Relaxed surfaces of SrLaFeTiO6 (F-43m)

Miller indices refer to the conventional cell with roughly a = 7.9 Å. A slab's termination, or an adsorbate's site, needn't be the most stable one. Unless it was free, the lattice is the bulk crystal's, which may come from another functional.

A (210) slab (18 Fe, 18 La, 108 O, 18 Sr and 18 Ti atoms), relaxed in r2SCAN+rVV10+U with the first 80 atoms held:
180
Lattice="9.5787 0 0 3.1929 14.2791 0 0 0 30.5346" pbc="T T F"
Ti 6.386 0.714 12.202
O 0.807 2.503 12.182
O 5.597 2.479 12.202
Fe 4.789 4.284 12.202
O 3.982 6.089 12.202
O 8.772 6.065 12.222
Ti 3.193 7.854 12.202
O 2.404 9.618 12.202
O 7.193 9.642 12.182
Fe 11.175 11.423 12.202
O 5.579 13.204 12.222
O 10.368 13.228 12.202
La 3.193 1.428 13.076
O 7.964 1.42 13.066
Sr 1.596 4.998 13.076
O 6.404 5.006 13.086
O 4.771 8.559 13.066
La 9.579 8.567 13.076
O 3.211 12.145 13.086
Sr 7.982 12.137 13.076
O 5.597 0.361 13.931
O 2.404 7.501 13.931
O 0.807 0.337 13.951
Fe 9.579 2.142 13.951
O 3.982 3.923 13.97
O 8.772 3.947 13.951
Ti 7.982 5.712 13.951
O 7.193 7.476 13.951
Fe 6.386 9.281 13.951
O 5.579 11.086 13.951
O 10.368 11.062 13.97
Ti 4.789 12.851 13.951
O 1.614 2.864 14.835
Sr 6.386 2.856 14.825
La 4.789 6.426 14.825
O 9.561 6.418 14.815
Sr 3.193 9.995 14.825
O 8 10.003 14.835
O 6.368 13.557 14.815
La 11.175 13.565 14.825
Fe 4.789 0 15.7
O 3.982 1.805 15.7
O 8.772 1.781 15.719
Ti 3.193 3.57 15.7
O 2.404 5.335 15.7
O 7.193 5.359 15.68
Fe 1.596 7.14 15.7
O 5.579 8.92 15.719
O 10.368 8.945 15.7
Ti 9.579 10.709 15.7
O 4 12.498 15.68
O 8.79 12.474 15.7
Sr 1.596 0.714 16.574
O 6.404 0.722 16.584
O 4.771 4.276 16.564
La 9.579 4.284 16.574
O 3.211 7.862 16.584
Sr 7.982 7.854 16.574
La 6.386 11.423 16.574
O 11.157 11.415 16.564
Ti 7.982 1.428 17.448
O 2.404 3.217 17.429
O 7.193 3.193 17.448
Fe 6.386 4.998 17.448
O 5.579 6.803 17.448
Ti 4.789 8.567 17.448
O 4 10.332 17.448
O 8.79 10.356 17.429
Fe 3.193 12.137 17.448
O 11.964 13.942 17.448
O 10.368 6.779 17.468
O 7.175 13.918 17.468
La 4.789 2.142 18.323
O 9.561 2.134 18.313
Sr 3.193 5.712 18.323
O 8 5.72 18.333
O 6.368 9.273 18.313
La 11.175 9.281 18.323
O 4.807 12.859 18.333
Sr 9.579 12.851 18.323
O 6.398 0.592 8.06
O 3.205 7.732 8.06
La 1.678 0.685 8.246
Sr 9.566 4.293 8.153
O 4.582 4.504 8.234
La 8.064 7.825 8.246
Sr 6.373 11.432 8.153
O 10.968 11.643 8.235
O 7.244 3.369 8.309
O 4.051 10.509 8.308
O 10.192 6.772 8.544
O 5.929 6.887 8.479
O 6.999 13.911 8.544
O 12.315 14.026 8.479
O 2.201 2.952 8.592
O 8.586 10.092 8.592
Fe 7.879 1.451 8.722
Fe 4.686 8.591 8.722
Ti 6.24 4.934 8.78
Ti 3.047 12.073 8.78
La 3.054 5.923 9.33
La 9.44 13.062 9.33
Sr 4.76 2.152 9.381
Sr 11.145 9.292 9.381
O 9.486 2.252 9.535
O 8.016 5.653 9.462
O 6.293 9.392 9.535
O 4.823 12.793 9.462
O 10.497 4.664 10.419
O 7.304 11.804 10.419
O 2.256 1.031 10.482
O 7.25 1.161 10.504
Ti 1.642 2.901 10.459
O 5.852 4.6 10.528
Fe 9.593 6.415 10.466
O 8.642 8.171 10.482
O 4.057 8.3 10.504
Ti 8.028 10.04 10.459
O 2.659 11.74 10.528
Fe 6.4 13.555 10.466
O 3.243 3.456 11.233
O 9.628 10.595 11.233
O 4.792 0.097 11.254
O 11.178 7.236 11.254
Sr 9.567 0.007 11.424
Sr 6.374 7.147 11.424
La 7.955 3.529 11.485
La 4.762 10.669 11.485
O 2.37 1.032 19.197
O 7.245 1.073 19.159
Fe 1.621 2.856 19.206
O 10.332 4.642 19.178
O 5.632 4.69 19.198
Ti 9.589 6.452 19.201
O 4.052 8.213 19.159
O 8.755 8.172 19.197
Fe 8.006 9.995 19.206
O 7.139 11.782 19.178
O 12.017 11.829 19.198
Ti 6.396 13.592 19.201
O 4.816 0.046 19.879
O 3.309 3.568 19.878
O 1.623 7.185 19.879
O 9.695 10.708 19.878
Sr 7.872 3.54 20.013
La 6.165 6.981 19.982
Sr 4.679 10.679 20.013
La 12.551 14.121 19.982
O 5.575 2.51 20.801
O 4.009 6.045 20.808
O 2.382 9.649 20.801
O 10.395 13.184 20.808
Fe 6.332 0.704 21.115
O 0.981 2.577 21.125
Ti 4.754 4.221 21.105
O 8.953 6.128 21.069
Fe 3.139 7.843 21.115
O 7.366 9.716 21.125
Ti 11.14 11.361 21.105
O 5.76 13.267 21.069
O 8.164 1.457 21.703
La 1.736 5.106 21.736
O 6.455 5.084 21.709
O 4.971 8.597 21.703
O 3.262 12.223 21.709
La 8.122 12.245 21.736
Sr 3.299 1.437 21.785
Sr 9.685 8.576 21.785
O 5.221 0.063 22.499
Ti 9.565 2.116 22.546
O 3.632 3.844 22.462
O 2.028 7.203 22.499
Ti 6.372 9.255 22.546
O 10.018 10.983 22.462
Fe 7.94 5.689 22.577
Fe 4.747 12.828 22.577
O 1.036 0.527 22.939
O 9.123 4.009 22.936
O 7.421 7.667 22.939
O 5.93 11.148 22.936

A (110) slab (12 Fe, 12 La, 72 O, 12 Sr and 12 Ti atoms), relaxed in r2SCAN+rVV10+U with the first 48 atoms held:
120
Lattice="9.5787 0 0 -3.1929 9.0309 0 0 0 32.1997" pbc="T T F"
O -0.789 2.27 13.319
O 0.789 4.503 13.319
O 2.404 6.786 13.319
O 3.982 9.018 13.319
O 4 2.27 13.35
O 5.579 4.503 13.35
O -2.386 6.786 13.35
O -0.807 9.018 13.35
Sr 4.789 0 14.717
Fe 7.982 1.129 14.717
La 1.596 2.258 14.717
O 6.368 2.27 14.717
Ti 4.789 3.387 14.717
Sr -1.596 4.515 14.717
O 3.211 4.503 14.717
Fe 1.596 5.644 14.717
O -0.018 6.786 14.717
La 4.789 6.773 14.717
Ti -1.596 7.902 14.717
O -3.175 9.018 14.717
O -0.789 2.27 16.115
O 4 2.27 16.084
O 0.789 4.503 16.115
O 5.579 4.503 16.084
O -2.386 6.786 16.084
O 2.404 6.786 16.115
O -0.807 9.018 16.084
O 3.982 9.018 16.115
Sr 0 0 17.482
Fe 3.193 1.129 17.482
O 1.578 2.27 17.482
La 6.386 2.258 17.482
Ti 0 3.387 17.482
O -1.578 4.503 17.482
Sr 3.193 4.515 17.482
Fe 6.386 5.644 17.482
La 0 6.773 17.482
O 4.771 6.786 17.482
Ti 3.193 7.902 17.482
O 1.614 9.018 17.482
O -0.789 2.27 18.849
O 0.789 4.503 18.849
O 2.404 6.786 18.849
O 3.982 9.018 18.849
O 4 2.27 18.881
O 5.579 4.503 18.881
O -2.386 6.786 18.881
O -0.807 9.018 18.881
O 2.283 0.2 7.922
O 5.477 4.715 7.922
O 3.99 2.169 7.959
O 7.183 6.684 7.96
Ti 4.876 3.369 8.9
Ti -1.51 7.885 8.901
O 6.589 2.347 9.089
O 0.204 6.863 9.09
Sr 4.685 0.109 9.172
La 1.943 2.087 9.152
O 2.945 4.413 9.151
Sr 7.878 4.624 9.173
La 5.135 6.602 9.152
O 6.137 8.928 9.152
Fe 8.081 1.242 9.435
Fe 1.696 5.757 9.435
O -0.372 2.589 10.143
O 2.822 7.104 10.143
O 2.319 0.022 10.56
O 4.124 2.243 10.607
O 5.512 4.537 10.559
O -2.262 6.758 10.607
O 7.199 0.405 10.855
O 0.813 4.92 10.855
Fe 3.192 1.123 11.931
O 7.911 4.334 11.895
Sr 3.24 4.477 11.946
Fe 6.385 5.639 11.931
O 1.525 8.849 11.895
Sr -3.146 8.993 11.946
O 1.602 2.326 11.982
La 6.245 2.378 11.956
Ti 0.037 3.439 11.962
O 4.795 6.841 11.982
La -0.141 6.893 11.956
Ti 3.23 7.954 11.962
O 6.391 2.326 20.218
La 1.456 2.378 20.244
Ti 4.826 3.439 20.238
O 0.005 6.841 20.218
La 4.649 6.893 20.244
Ti -1.56 7.954 20.238
Fe 7.981 1.123 20.268
O 3.122 4.334 20.304
Sr -1.549 4.477 20.254
Fe 1.596 5.639 20.268
O 6.314 8.849 20.304
Sr 1.644 8.993 20.254
O 2.409 0.405 21.345
O 5.602 4.921 21.344
O 7.108 0.022 21.64
O -0.665 2.243 21.592
O 0.722 4.537 21.64
O 2.527 6.758 21.593
O 4.419 2.589 22.057
O -1.968 7.105 22.057
Fe 3.292 1.242 22.765
Fe 6.485 5.758 22.765
Sr 9.475 0.109 23.027
La 6.732 2.086 23.047
O 7.734 4.413 23.048
Sr 3.089 4.624 23.028
La 0.346 6.602 23.047
O 1.349 8.929 23.049
O 1.8 2.348 23.11
O 4.993 6.863 23.111
Ti 0.086 3.37 23.299
Ti 3.279 7.885 23.299
O 8.78 2.169 24.24
O 2.394 6.684 24.241
O 7.074 0.2 24.278
O 0.687 4.716 24.277
